Relaxed point defects in SnBiCuO2S (P4/nmm)

Each is one defect in a periodic cell, named by the atoms that it adds and removes. Nearby atoms may have rearranged, and its site needn't be the most stable one. Unless it was free, the lattice is the bulk crystal's, which may come from another functional.

Cu in place of one O atom (Bi16Cu17O31S16Sn16, charge +1), loosely relaxed in r2SCAN+rVV10:
96
Lattice="7.6523 7.6523 0 -7.6523 7.6523 0 0 0 13.3415" pbc="T T T"
Cu -4.775 8.61 0.613
Sn 2.87 3.335 1.211
Sn -4.784 6.231 1.209
Sn -0.912 2.883 1.254
Sn -1.005 6.686 1.257
Sn 2.868 6.829 1.294
Sn 2.871 10.386 1.293
Sn -1.003 10.531 1.258
Sn -0.912 14.333 1.253
O -0.809 0.956 2.353
O -2.797 2.807 2.372
O 1.033 3.011 2.369
O -0.956 4.784 2.402
O -2.952 6.553 2.372
O 0.884 6.757 2.372
O 4.854 6.755 2.37
O -1.107 8.609 2.366
O 0.887 10.459 2.372
O -2.949 10.666 2.372
O -0.954 12.434 2.402
O 1.033 14.208 2.368
O 2.87 4.993 2.461
O 2.872 8.608 2.509
O 2.871 12.224 2.458
Bi -6.484 8.61 3.475
Bi -3.108 8.61 3.477
Bi -2.828 4.71 3.742
Bi 0.911 4.856 3.741
Bi 4.825 4.857 3.743
Bi 0.84 8.608 3.714
Bi 4.889 8.607 3.711
Bi 0.912 12.363 3.74
S -0.933 2.866 5.252
S 2.873 2.886 5.252
S -4.78 6.676 5.251
S -0.976 6.685 5.256
S 2.872 6.724 5.298
S -0.974 10.53 5.256
S 2.872 10.491 5.297
S -0.932 14.348 5.252
Cu 0.979 2.863 6.637
Cu -6.673 6.695 6.638
Cu -2.887 6.691 6.637
Cu -2.886 10.519 6.636
Cu -0.932 0.954 6.707
Cu -2.835 2.846 6.68
Cu -0.952 4.772 6.708
Cu 2.866 4.821 6.711
Cu 0.929 6.708 6.676
Cu 4.819 6.716 6.681
Cu -4.786 8.607 6.705
Cu -0.984 8.606 6.706
Cu 2.865 8.608 6.734
Cu 0.929 10.503 6.676
Cu -0.952 12.442 6.708
Cu 2.864 12.394 6.711
S -2.86 4.777 8.119
S 0.953 4.782 8.125
S -6.695 8.606 8.115
S -2.867 8.606 8.113
S 0.934 8.606 8.137
S 4.813 8.607 8.143
S -2.859 12.436 8.119
S 0.953 12.43 8.126
Bi 2.873 2.914 9.627
Bi -4.779 6.646 9.629
Bi -0.947 2.872 9.71
Bi -0.964 6.687 9.705
Bi 2.872 6.724 9.719
Bi -0.964 10.525 9.706
Bi 2.871 10.489 9.718
Bi -0.945 14.343 9.711
O -4.778 8.607 10.831
O -0.888 0.956 11.047
O 0.988 2.879 11.001
O -0.954 4.779 11.019
O 2.869 4.819 10.99
O -6.664 6.682 11.004
O -2.898 6.675 10.999
O 0.938 6.713 11.005
O 4.797 6.711 11.008
O -1.026 8.606 11.038
O 2.869 8.607 11.045
O -2.898 10.538 10.999
O 0.938 10.5 11.006
O 4.795 10.503 11.008
O -0.954 12.435 11.019
O 2.868 12.394 10.99
Sn -6.624 8.608 12.036
Sn -2.937 8.607 12.031
Sn -2.882 4.765 12.12
Sn 0.968 4.797 12.12
Sn 4.771 4.797 12.12
Sn 0.969 12.415 12.122
Sn 0.93 8.606 12.16
Sn 4.805 8.607 12.161

Cu in place of one O atom (Bi16Cu17O31S16Sn16, charge +3), loosely relaxed in r2SCAN+rVV10:
96
Lattice="7.6523 7.6523 0 -7.6523 7.6523 0 0 0 13.3415" pbc="T T T"
Cu -6.415 8.611 0.974
Sn 2.974 3.077 1.157
Sn -4.677 6.489 1.157
Sn 2.866 6.741 1.204
Sn 2.865 10.479 1.204
Sn -1.001 2.863 1.269
Sn -0.943 6.693 1.255
Sn 6.654 6.703 1.269
Sn -0.944 10.523 1.255
O 1.156 2.601 2.33
O 2.864 4.817 2.327
O -6.492 6.97 2.331
O 2.862 12.401 2.327
O -0.924 4.746 2.396
O -2.919 6.745 2.383
O 0.965 6.698 2.382
O 4.755 6.701 2.375
O -0.931 8.609 2.405
O 2.864 8.61 2.361
O -2.924 10.468 2.384
O 0.965 10.521 2.381
O 4.753 10.518 2.376
O -0.925 12.471 2.396
O 6.664 8.609 2.48
Bi -2.865 4.764 3.685
Bi 0.997 4.829 3.688
Bi 4.786 4.802 3.685
Bi 0.993 8.61 3.675
Bi 4.734 8.609 3.685
Bi 0.996 12.39 3.69
Bi -2.681 8.608 3.821
Bi 0.787 0.958 3.967
S -0.973 2.891 5.245
S -4.774 6.694 5.239
S -0.959 6.702 5.203
S 2.838 6.665 5.216
S -4.774 10.524 5.239
S -0.959 10.516 5.203
S 2.837 10.554 5.217
S -0.972 14.327 5.246
Cu -2.868 6.696 6.64
Cu 4.757 6.7 6.648
Cu -2.868 10.52 6.64
Cu 4.757 10.516 6.648
Cu 0.987 2.889 6.661
Cu -4.791 4.794 6.711
Cu -0.96 4.793 6.708
Cu 2.862 4.772 6.711
Cu -6.665 6.675 6.661
Cu 0.957 6.702 6.656
Cu -4.772 8.609 6.726
Cu -0.944 8.609 6.717
Cu 2.847 8.609 6.706
Cu 6.673 8.609 6.722
Cu 0.957 10.514 6.658
Cu -0.96 12.426 6.708
S 0.945 0.956 8.07
S -2.868 4.774 8.084
S 0.941 4.806 8.089
S 4.784 4.79 8.083
S -2.845 8.608 8.086
S 0.954 8.608 8.098
S 4.752 8.608 8.074
S 0.941 12.412 8.089
Bi -4.743 6.668 9.639
Bi -4.743 10.548 9.638
Bi -0.98 2.895 9.656
Bi -0.941 6.7 9.71
Bi 2.857 6.71 9.714
Bi -0.942 10.516 9.71
Bi 2.857 10.506 9.712
Bi -0.979 14.321 9.655
O 0.963 2.864 10.924
O -6.689 6.701 10.925
O -4.775 8.608 10.919
O -0.946 0.955 10.951
O -4.78 4.784 10.968
O -0.956 4.771 11.003
O 2.872 4.779 10.968
O -2.871 6.684 10.973
O 0.952 6.685 11.018
O 4.78 6.697 10.982
O -0.952 8.608 10.995
O 2.863 8.609 11.022
O -2.872 10.533 10.973
O 0.953 10.532 11.016
O 4.779 10.52 10.983
O -0.956 12.446 11.002
Sn -6.681 8.609 11.893
Sn -2.875 4.778 12.097
Sn 0.966 4.759 12.102
Sn 4.777 4.787 12.097
Sn -2.873 8.609 12.102
Sn 0.946 8.609 12.147
Sn 4.797 8.608 12.116
Sn 0.966 12.456 12.102

Cu in place of one O atom (Bi16Cu17O31S16Sn16, charge -1), loosely relaxed in r2SCAN+rVV10:
96
Lattice="7.6523 7.6523 0 -7.6523 7.6523 0 0 0 13.3415" pbc="T T T"
Cu -4.79 8.61 0.616
Sn 2.847 3.372 1.094
Sn -4.806 6.196 1.094
Sn -0.9 2.858 1.225
Sn -1.029 6.703 1.211
Sn -1.028 10.517 1.21
Sn -0.901 14.361 1.225
Sn 2.855 6.821 1.275
Sn 2.858 10.398 1.274
O -0.857 0.957 2.332
O -2.809 2.822 2.347
O 1.044 2.992 2.328
O -2.98 6.563 2.304
O 0.877 6.741 2.344
O 4.842 6.742 2.347
O -1.071 8.61 2.307
O 0.878 10.477 2.342
O -2.978 10.658 2.303
O 1.044 14.227 2.327
O -0.962 4.782 2.377
O -0.962 12.438 2.377
O 2.859 4.986 2.457
O 2.862 8.61 2.48
O 2.862 12.233 2.456
Bi -3.229 8.611 3.478
Bi -6.434 8.609 3.561
Bi -2.838 4.731 3.694
Bi 0.9 4.836 3.702
Bi 4.815 4.836 3.694
Bi 0.778 8.61 3.658
Bi 4.914 8.609 3.669
Bi 0.901 12.382 3.701
S -0.956 2.887 5.263
S 2.863 2.881 5.253
S -4.789 6.685 5.253
S -0.978 6.681 5.256
S 2.861 6.717 5.273
S -0.977 10.538 5.256
S 2.861 10.501 5.274
S -0.955 14.33 5.262
Cu -2.854 2.861 6.647
Cu 0.974 2.874 6.643
Cu -6.679 6.69 6.643
Cu -2.897 6.688 6.643
Cu 0.924 6.717 6.647
Cu 4.799 6.703 6.645
Cu -2.897 10.529 6.642
Cu 0.924 10.5 6.647
Cu -0.935 0.956 6.703
Cu -0.975 4.784 6.706
Cu 2.842 4.843 6.705
Cu -4.792 8.609 6.713
Cu -1.005 8.609 6.684
Cu 2.852 8.609 6.697
Cu -0.975 12.434 6.706
Cu 2.841 12.376 6.705
S 0.954 0.956 8.113
S -2.893 4.787 8.113
S 0.947 4.773 8.115
S 4.76 4.777 8.113
S -2.879 8.609 8.111
S 0.935 8.608 8.115
S 4.787 8.608 8.112
S 0.946 12.444 8.116
Bi -0.963 2.874 9.691
Bi 2.863 2.882 9.715
Bi -4.79 6.685 9.715
Bi -0.976 6.691 9.685
Bi 2.857 6.701 9.731
Bi -0.976 10.523 9.686
Bi 2.856 10.514 9.732
Bi -0.962 14.341 9.69
O -4.793 8.609 10.933
O -0.969 8.606 10.95
O 0.95 2.885 11.023
O -0.972 4.783 10.982
O 2.858 4.807 11.02
O -2.887 6.682 11.023
O 0.934 6.698 11.007
O 4.78 6.7 11.009
O 2.859 8.608 11.032
O 6.695 8.608 10.961
O -2.887 10.534 11.024
O 0.935 10.517 11.008
O 4.778 10.515 11.01
O -0.971 12.434 10.982
O 2.857 12.408 11.018
O 0.95 14.332 11.025
Sn 0.93 0.957 12.128
Sn -2.864 4.767 12.148
Sn 0.921 4.797 12.146
Sn 4.79 4.798 12.148
Sn -2.856 8.607 12.137
Sn 0.907 8.607 12.147
Sn 4.8 8.607 12.148
Sn 0.922 12.419 12.147

Cu in place of one O atom (Bi16Cu17O31S16Sn16, charge +2, atomic moments summing to 0.7 μB), loosely relaxed in r2SCAN+rVV10:
96
Lattice="7.6523 7.6523 0 -7.6523 7.6523 0 0 0 13.3415" pbc="T T T"
Sn -4.664 6.495 1.149
Cu -6.136 8.61 1.078
Sn -0.981 2.873 1.244
Sn 2.99 3.07 1.151
Sn -0.934 6.699 1.24
Sn 2.875 6.737 1.223
Sn 6.671 6.694 1.243
Sn -0.933 10.519 1.241
Sn 2.874 10.482 1.222
O 0.99 2.816 2.328
O 2.883 4.814 2.349
O -6.662 6.752 2.327
O 2.881 12.404 2.349
O -0.958 0.957 2.421
O -0.957 4.78 2.377
O -2.895 6.711 2.358
O 0.963 6.698 2.366
O 4.776 6.704 2.377
O -0.952 8.608 2.395
O 2.87 8.61 2.368
O -2.895 10.507 2.361
O 0.964 10.521 2.367
O 4.774 10.516 2.378
O -0.956 12.439 2.376
Bi 0.966 4.782 3.647
Bi 0.966 12.438 3.647
Bi -2.861 4.765 3.684
Bi 4.793 4.803 3.684
Bi -2.795 8.609 3.721
Bi 0.972 8.609 3.675
Bi 4.761 8.609 3.677
Bi 0.855 0.957 3.849
S -0.952 2.865 5.243
S 2.873 2.875 5.243
S -4.78 6.691 5.243
S -0.977 6.709 5.213
S 2.855 6.69 5.235
S 6.701 6.701 5.244
S -0.976 10.509 5.212
S 2.855 10.529 5.236
Cu -2.868 6.708 6.641
Cu 0.949 6.697 6.64
Cu 4.766 6.705 6.643
Cu -2.868 10.509 6.641
Cu 0.95 10.519 6.641
Cu 4.766 10.512 6.643
Cu 0.973 2.869 6.65
Cu -0.956 4.793 6.706
Cu 2.86 4.779 6.703
Cu -6.679 6.694 6.651
Cu -4.778 8.609 6.708
Cu -0.951 8.609 6.713
Cu 2.853 8.609 6.709
Cu -0.956 12.425 6.707
Cu 2.861 12.44 6.703
Cu 6.67 8.61 6.754
S 0.954 0.955 8.095
S -2.866 4.773 8.083
S 0.947 4.794 8.092
S 4.786 4.791 8.083
S -2.86 8.608 8.105
S 0.95 8.608 8.102
S 4.764 8.609 8.105
S 0.947 12.423 8.092
Bi -0.981 2.89 9.678
Bi -4.759 6.683 9.657
Bi -0.938 6.697 9.699
Bi 2.862 6.701 9.707
Bi 6.672 6.673 9.677
Bi -4.759 10.532 9.655
Bi -0.939 10.518 9.699
Bi 2.862 10.514 9.706
O -0.95 0.955 10.985
O -2.876 2.875 10.996
O 0.958 2.856 10.962
O -4.783 4.786 10.975
O -0.953 4.777 11.003
O 2.869 4.776 10.975
O -6.695 6.708 10.963
O -2.869 6.69 10.969
O 0.956 6.684 11.012
O 4.777 6.689 10.995
O -4.787 8.608 10.954
O -0.948 8.608 10.991
O 2.863 8.609 11.004
O -2.87 10.526 10.969
O 0.956 10.532 11.01
O -0.954 12.44 11.002
Sn 0.952 0.956 11.967
Sn -2.879 4.792 12.107
Sn 0.967 4.765 12.119
Sn 4.773 4.772 12.107
Sn -2.862 8.608 12.1
Sn 0.953 8.609 12.139
Sn 4.78 8.608 12.136
Sn 0.966 12.45 12.118

Cu in place of one S atom (Bi16Cu17O32S15Sn16, charge +1), loosely relaxed in r2SCAN+rVV10:
96
Lattice="7.6523 7.6523 0 -7.6523 7.6523 0 0 0 13.3415" pbc="T T T"
Sn -0.947 2.864 1.239
Sn -4.783 6.701 1.236
Sn -0.953 6.695 1.24
Sn 2.877 6.693 1.24
Sn -4.784 10.517 1.235
Sn -0.953 10.524 1.241
Sn 2.877 10.525 1.239
Sn -0.948 14.354 1.237
O -0.951 0.956 2.379
O -2.862 2.875 2.376
O 0.959 2.868 2.374
O -4.775 4.79 2.377
O -0.955 4.78 2.379
O 2.877 4.775 2.378
O -6.694 6.699 2.374
O -2.87 6.695 2.371
O 0.961 6.69 2.365
O 4.792 6.693 2.376
O -4.78 8.61 2.378
O -0.952 8.609 2.367
O 2.879 8.61 2.368
O -2.872 10.524 2.371
O 0.963 10.528 2.365
O -0.955 12.44 2.38
Bi 0.959 0.957 3.649
Bi -2.865 4.784 3.642
Bi 0.96 4.795 3.646
Bi -2.853 8.609 3.646
Bi 4.773 8.611 3.649
Bi -2.866 12.435 3.641
Bi 0.961 12.424 3.646
Bi 0.959 8.61 3.656
S -0.949 6.7 5.238
S 2.867 6.698 5.235
S -0.948 10.519 5.238
S 2.867 10.521 5.236
S -0.94 2.852 5.315
S -4.793 6.719 5.32
S 6.713 6.714 5.315
S -4.792 10.499 5.319
Cu 0.96 2.877 6.647
Cu -2.83 6.685 6.644
Cu 4.752 6.681 6.64
Cu -2.829 10.531 6.644
Cu 4.752 10.535 6.641
Cu 0.96 14.34 6.648
Cu -0.982 4.817 6.705
Cu 2.888 4.815 6.703
Cu 0.965 6.7 6.658
Cu -4.762 8.61 6.7
Cu -0.966 8.609 6.705
Cu 2.869 8.609 6.703
Cu 6.664 8.61 6.69
Cu 0.965 10.516 6.659
Cu -0.982 12.401 6.704
Cu 2.887 12.403 6.704
Cu 0.946 0.957 8.146
S -2.87 4.781 8.123
S 0.958 4.764 8.084
S 4.782 4.783 8.122
S -2.883 8.608 8.111
S 0.955 8.608 8.096
S 4.794 8.608 8.103
S 0.957 12.453 8.084
Bi -0.969 2.872 9.679
Bi 2.873 2.873 9.676
Bi -4.781 6.69 9.677
Bi -0.959 6.694 9.716
Bi 2.865 6.693 9.717
Bi 6.684 6.691 9.677
Bi -0.961 10.521 9.717
Bi 2.867 10.522 9.715
O -0.954 0.955 10.972
O 0.952 2.864 10.963
O -0.96 4.781 10.985
O 2.866 4.782 10.987
O -6.701 6.7 10.963
O -2.873 6.698 10.987
O 0.951 6.688 11.001
O 4.776 6.701 10.988
O -4.796 8.609 10.964
O -0.964 8.608 10.998
O 2.868 8.608 10.995
O -2.874 10.519 10.989
O 0.952 10.528 10.999
O 4.775 10.516 10.989
O -0.961 12.436 10.985
O 2.866 12.433 10.987
Sn 0.951 0.956 12.104
Sn -2.875 4.782 12.113
Sn 0.952 4.762 12.119
Sn 4.778 4.783 12.113
Sn -2.894 8.608 12.119
Sn 0.952 8.609 12.123
Sn 4.794 8.608 12.122
Sn 0.951 12.454 12.118

Cu in place of one S atom (Bi16Cu17O32S15Sn16, charge -1), loosely relaxed in r2SCAN+rVV10:
96
Lattice="7.6523 7.6523 0 -7.6523 7.6523 0 0 0 13.3415" pbc="T T T"
Sn -0.948 2.868 1.222
Sn -4.77 6.693 1.202
Sn -0.94 6.691 1.203
Sn 2.884 6.693 1.199
Sn -4.773 10.524 1.199
Sn -0.938 10.526 1.204
Sn 2.883 10.524 1.199
Sn -0.949 14.349 1.224
O -4.773 4.781 2.347
O -0.939 4.78 2.349
O 2.879 4.783 2.347
O -2.853 6.694 2.337
O 4.786 6.702 2.346
O -4.766 8.609 2.347
O -0.934 8.608 2.349
O -2.854 10.523 2.334
O 4.786 10.515 2.345
O -0.941 12.437 2.347
O -0.944 0.957 2.368
O 0.968 2.868 2.354
O -6.684 6.698 2.352
O 0.965 6.696 2.355
O 2.87 8.609 2.355
O 0.966 10.521 2.356
Bi 0.963 4.791 3.636
Bi -6.663 8.608 3.646
Bi -2.859 8.609 3.64
Bi 0.957 8.609 3.648
Bi 4.774 8.608 3.624
Bi -2.883 12.408 3.649
Bi 0.962 12.428 3.633
Bi -2.883 4.808 3.651
S -0.948 2.898 5.249
S -4.717 6.673 5.165
S -0.933 6.693 5.226
S 2.875 6.684 5.249
S -4.716 10.545 5.166
S -0.932 10.524 5.226
S 2.874 10.531 5.25
S -0.947 14.316 5.248
Cu 6.681 8.608 6.49
Cu 0.995 2.724 6.565
Cu -2.889 2.899 6.644
Cu -2.872 6.716 6.638
Cu 4.763 6.665 6.645
Cu -6.658 6.838 6.564
Cu -2.872 10.499 6.638
Cu -4.799 4.805 6.7
Cu -0.997 4.817 6.7
Cu 2.855 4.759 6.7
Cu 0.957 6.658 6.704
Cu -4.893 8.607 6.743
Cu -0.961 8.608 6.708
Cu 2.875 8.608 6.707
Cu 0.957 10.557 6.706
Cu -0.997 12.4 6.7
S 0.944 4.656 8.039
S 0.942 12.558 8.04
S -2.897 4.815 8.093
S -2.886 8.608 8.055
S 0.973 8.608 8.059
S 4.851 8.609 8.064
S -2.896 12.399 8.093
Cu 0.824 0.955 8.193
Bi -0.824 2.63 9.6
Bi 6.831 6.93 9.6
Bi 2.85 2.852 9.666
Bi -0.966 6.639 9.717
Bi -4.804 6.709 9.668
Bi 2.903 6.683 9.731
Bi 2.905 10.533 9.729
Bi -0.966 10.575 9.718
O 0.963 2.857 11.036
O -4.796 4.801 10.958
O 2.854 4.76 10.957
O -6.689 6.705 11.041
O -2.885 6.707 10.953
O 0.971 6.688 10.981
O -4.786 8.609 10.984
O -0.953 8.608 10.963
O 2.833 8.609 10.966
O -2.885 10.51 10.953
O 0.973 10.526 10.977
O -0.957 4.845 11.06
O 4.695 6.719 11.055
O 4.695 10.497 11.055
O -0.956 12.368 11.062
O 6.636 8.606 11.184
Sn -2.86 4.755 12.097
Sn 0.922 4.775 12.126
Sn 4.791 4.809 12.097
Sn -2.873 8.608 12.086
Sn 0.944 8.609 12.093
Sn 0.923 12.437 12.124
Sn -6.672 8.609 12.181
Sn 4.722 8.609 12.179

Cu in place of one S atom (Bi16Cu17O32S15Sn16, charge -3), loosely relaxed in r2SCAN+rVV10:
96
Lattice="7.6523 7.6523 0 -7.6523 7.6523 0 0 0 13.3415" pbc="T T T"
Sn -0.949 2.867 1.205
Sn -4.776 6.701 1.192
Sn -0.947 6.685 1.189
Sn 2.871 6.691 1.189
Sn 6.698 6.699 1.194
Sn -4.779 10.518 1.202
Sn -0.947 10.528 1.188
Sn 2.873 10.522 1.187
O -4.782 4.782 2.336
O -0.946 4.776 2.341
O 2.865 4.778 2.341
O -6.689 6.696 2.34
O -2.857 6.694 2.332
O 4.774 6.699 2.325
O -0.934 8.606 2.345
O 2.855 8.609 2.34
O -2.855 10.514 2.326
O 4.776 10.516 2.325
O -0.944 12.438 2.331
O -0.955 0.955 2.355
O 0.961 2.86 2.351
O 0.957 6.689 2.355
O -4.771 8.606 2.353
O 0.959 10.524 2.35
Bi -2.881 4.792 3.645
Bi 0.962 4.785 3.625
Bi -2.865 8.613 3.625
Bi 0.959 8.612 3.637
Bi 4.786 8.611 3.622
Bi -2.86 12.442 3.643
Bi 0.961 12.437 3.628
Bi -6.691 8.597 3.667
S 6.654 6.669 5.141
S -1 2.848 5.185
S -4.751 6.671 5.154
S -0.949 6.67 5.238
S 2.865 6.667 5.226
S -4.732 10.516 5.161
S -0.947 10.531 5.216
S 2.863 10.527 5.227
Cu 0.976 2.739 6.548
Cu -2.843 2.844 6.647
Cu -2.905 6.728 6.644
Cu 4.829 6.738 6.64
Cu -2.884 10.507 6.641
Cu -0.825 0.934 6.659
Cu -4.785 4.8 6.698
Cu -0.974 4.773 6.704
Cu 2.877 4.773 6.7
Cu 0.967 6.653 6.704
Cu -6.682 6.854 6.658
Cu -4.89 8.618 6.689
Cu -0.946 8.618 6.703
Cu 2.843 8.596 6.683
Cu 0.953 10.561 6.7
Cu -0.954 12.463 6.698
S 0.959 4.617 8.019
S -2.884 4.789 8.049
S 0.956 8.597 8.039
S -2.859 12.442 8.033
S 0.958 12.545 8.027
S -2.837 8.61 8.063
S 4.741 8.608 8.068
Cu 0.951 0.987 8.308
Bi 6.8 6.946 9.515
Bi -4.956 10.26 9.523
Bi -0.8 2.623 9.567
Bi -4.858 6.884 9.597
Bi -0.979 6.628 9.754
Bi 2.906 6.614 9.782
Bi -1.008 10.59 9.774
Bi 2.895 10.563 9.751
O -2.837 6.719 10.995
O 0.947 6.687 10.995
O 4.721 6.73 11.038
O -6.695 6.751 10.999
O -0.926 8.588 10.963
O 2.824 8.599 10.968
O 0.953 10.526 10.998
O -0.938 12.424 11.039
O 2.845 12.439 11.001
O 0.951 2.854 11.093
O -0.949 4.828 11.072
O 2.852 4.842 11.114
O -4.719 8.602 11.133
O 6.627 8.613 11.147
O -2.776 10.498 11.092
O 4.687 10.498 11.051
Sn -2.878 4.777 12.084
Sn 4.79 4.793 12.106
Sn 0.948 8.604 12.089
Sn 0.943 12.483 12.089
Sn 0.955 0.956 12.191
Sn 0.952 4.756 12.151
Sn -2.822 8.615 12.153
Sn 4.727 8.608 12.151

Cu in place of one S atom (Bi16Cu17O32S15Sn16, charge -2, atomic moments summing to 0.8 μB), loosely relaxed in r2SCAN+rVV10:
96
Lattice="7.6523 7.6523 0 -7.6523 7.6523 0 0 0 13.3415" pbc="T T T"
Sn -0.949 2.868 1.219
Sn -4.772 6.695 1.196
Sn -0.945 6.688 1.199
Sn 2.876 6.693 1.193
Sn 6.697 6.698 1.204
Sn -4.775 10.524 1.206
Sn -0.945 10.521 1.198
Sn 2.877 10.519 1.197
O -4.776 4.779 2.339
O -0.945 4.777 2.345
O 2.872 4.782 2.344
O -6.687 6.696 2.339
O -2.859 6.692 2.337
O 4.781 6.701 2.335
O -4.769 8.607 2.35
O -0.938 8.605 2.35
O -2.856 10.516 2.331
O 0.961 10.517 2.347
O 4.783 10.514 2.338
O -0.945 12.436 2.33
O -0.95 0.955 2.364
O 0.964 2.865 2.353
O 0.96 6.694 2.354
O 2.864 8.608 2.351
Bi -2.888 4.803 3.644
Bi 0.96 4.788 3.625
Bi -6.677 8.594 3.65
Bi -2.862 8.612 3.628
Bi 0.957 8.613 3.64
Bi 4.778 8.61 3.623
Bi -2.863 12.431 3.641
Bi 0.958 12.433 3.626
S -0.98 2.876 5.23
S -4.743 6.665 5.156
S -0.946 6.682 5.242
S 2.878 6.671 5.243
S -4.718 10.535 5.169
S -0.941 10.526 5.219
S 2.866 10.528 5.241
S -0.975 14.302 5.172
Cu 0.984 2.744 6.529
Cu -0.859 0.933 6.566
Cu -2.875 2.888 6.644
Cu -2.9 6.728 6.646
Cu 4.808 6.716 6.648
Cu -6.683 6.864 6.642
Cu -2.865 10.521 6.643
Cu -4.796 4.808 6.7
Cu -0.993 4.809 6.704
Cu 2.878 4.774 6.711
Cu 0.973 6.663 6.702
Cu -4.895 8.624 6.707
Cu -0.963 8.619 6.708
Cu 2.875 8.604 6.707
Cu 0.952 10.557 6.714
Cu -0.967 12.443 6.7
S 0.947 4.647 8.027
S 0.963 8.598 8.045
S 0.95 12.531 8.032
S -2.9 4.813 8.083
S -2.885 8.617 8.057
S 4.825 8.621 8.059
S -2.859 12.435 8.066
Cu 0.908 1 8.281
Bi -4.949 10.351 9.547
Bi -0.785 2.646 9.604
Bi 6.794 6.89 9.565
Bi -0.965 6.634 9.739
Bi -4.79 6.72 9.679
Bi 2.904 10.524 9.732
Bi -1.009 10.574 9.744
Bi 2.908 6.633 9.757
O -6.692 6.716 10.994
O -2.876 6.702 10.962
O 0.956 6.692 10.973
O 4.732 6.722 11.023
O -4.76 8.593 11.033
O -0.951 8.585 10.96
O 2.836 8.593 10.963
O -2.813 10.507 11.044
O 0.963 10.525 10.976
O -0.947 12.406 11.027
O 2.848 12.454 10.954
O 0.956 2.881 11.108
O 2.849 4.83 11.054
O -0.952 4.859 11.09
O 6.643 8.607 11.146
O 4.673 10.501 11.076
Sn -2.863 4.76 12.103
Sn 4.774 4.788 12.098
Sn -2.856 8.631 12.116
Sn 0.946 8.603 12.076
Sn 0.923 12.448 12.101
Sn 0.957 4.79 12.161
Sn -6.684 8.599 12.178
Sn 4.731 8.601 12.16

Cu in place of one S atom (Bi16Cu17O32S15Sn16, charge -4, atomic moments summing to 0.8 μB), loosely relaxed in r2SCAN+rVV10:
96
Lattice="7.6523 7.6523 0 -7.6523 7.6523 0 0 0 13.3415" pbc="T T T"
Sn -0.948 2.865 1.197
Sn -4.781 6.702 1.192
Sn -0.951 6.685 1.182
Sn 2.875 6.694 1.183
Sn -4.781 10.517 1.196
Sn -0.949 10.527 1.18
Sn 2.875 10.519 1.18
Sn -0.949 14.353 1.193
O 0.962 2.867 2.35
O -0.947 4.779 2.337
O 2.867 4.785 2.338
O -6.69 6.697 2.348
O -2.861 6.696 2.33
O 0.954 6.694 2.348
O 4.779 6.701 2.323
O -0.941 8.607 2.344
O 2.859 8.608 2.342
O -2.858 10.517 2.327
O 0.957 10.519 2.346
O 4.777 10.515 2.322
O -0.944 12.435 2.331
O 2.868 12.43 2.334
O -0.95 0.957 2.356
O -4.775 8.609 2.351
Bi -2.876 4.786 3.642
Bi 0.961 4.783 3.627
Bi 4.785 4.783 3.643
Bi -2.865 8.61 3.625
Bi 0.958 8.608 3.634
Bi 4.788 8.61 3.625
Bi 0.962 12.435 3.626
Bi -6.689 8.606 3.683
S -4.755 6.67 5.142
S 6.665 6.679 5.13
S -4.754 10.538 5.148
S -0.985 2.87 5.16
S -0.969 6.683 5.21
S 2.88 6.683 5.207
S -0.966 10.526 5.2
S 2.876 10.524 5.209
Cu 0.977 2.747 6.641
Cu -2.828 2.835 6.645
Cu -2.91 6.726 6.646
Cu 0.96 6.693 6.643
Cu 4.842 6.738 6.639
Cu -6.676 6.828 6.647
Cu -2.899 10.499 6.644
Cu 0.955 10.521 6.644
Cu -0.816 0.943 6.674
Cu -4.796 4.807 6.696
Cu -0.965 4.761 6.698
Cu 2.864 4.768 6.701
Cu -4.887 8.615 6.695
Cu -0.945 8.615 6.701
Cu 2.847 8.602 6.695
Cu -0.945 12.474 6.681
S 0.953 4.747 8.017
S -2.882 4.78 8.018
S 0.953 8.603 8.038
S -2.862 12.44 8.004
S 0.953 12.463 8.016
S -2.843 8.608 8.052
S 4.754 8.607 8.056
Cu -6.69 8.607 8.33
Bi -0.768 2.624 9.497
Bi -4.95 6.916 9.523
Bi 6.871 6.934 9.481
Bi -4.979 10.272 9.476
Bi -1.009 6.625 9.789
Bi 2.919 6.623 9.802
Bi -1.015 10.588 9.801
Bi 2.908 10.569 9.786
O 0.944 6.698 11.001
O -0.938 8.595 10.988
O 2.832 8.598 10.993
O 0.948 10.505 11.006
O 0.956 2.872 11.073
O -0.949 4.835 11.094
O 2.854 4.856 11.126
O -6.694 6.713 11.059
O -2.822 6.712 11.063
O 4.717 6.723 11.078
O -4.74 8.611 11.106
O 6.655 8.613 11.109
O -2.78 10.507 11.115
O 4.691 10.496 11.081
O -0.931 12.393 11.082
O 2.837 12.389 11.062
Sn -2.882 4.777 12.106
Sn 0.95 4.752 12.143
Sn 4.789 4.792 12.128
Sn 0.946 8.6 12.106
Sn 4.767 8.607 12.147
Sn 0.95 12.47 12.126
Sn 0.956 0.965 12.173
Sn -2.858 8.609 12.151
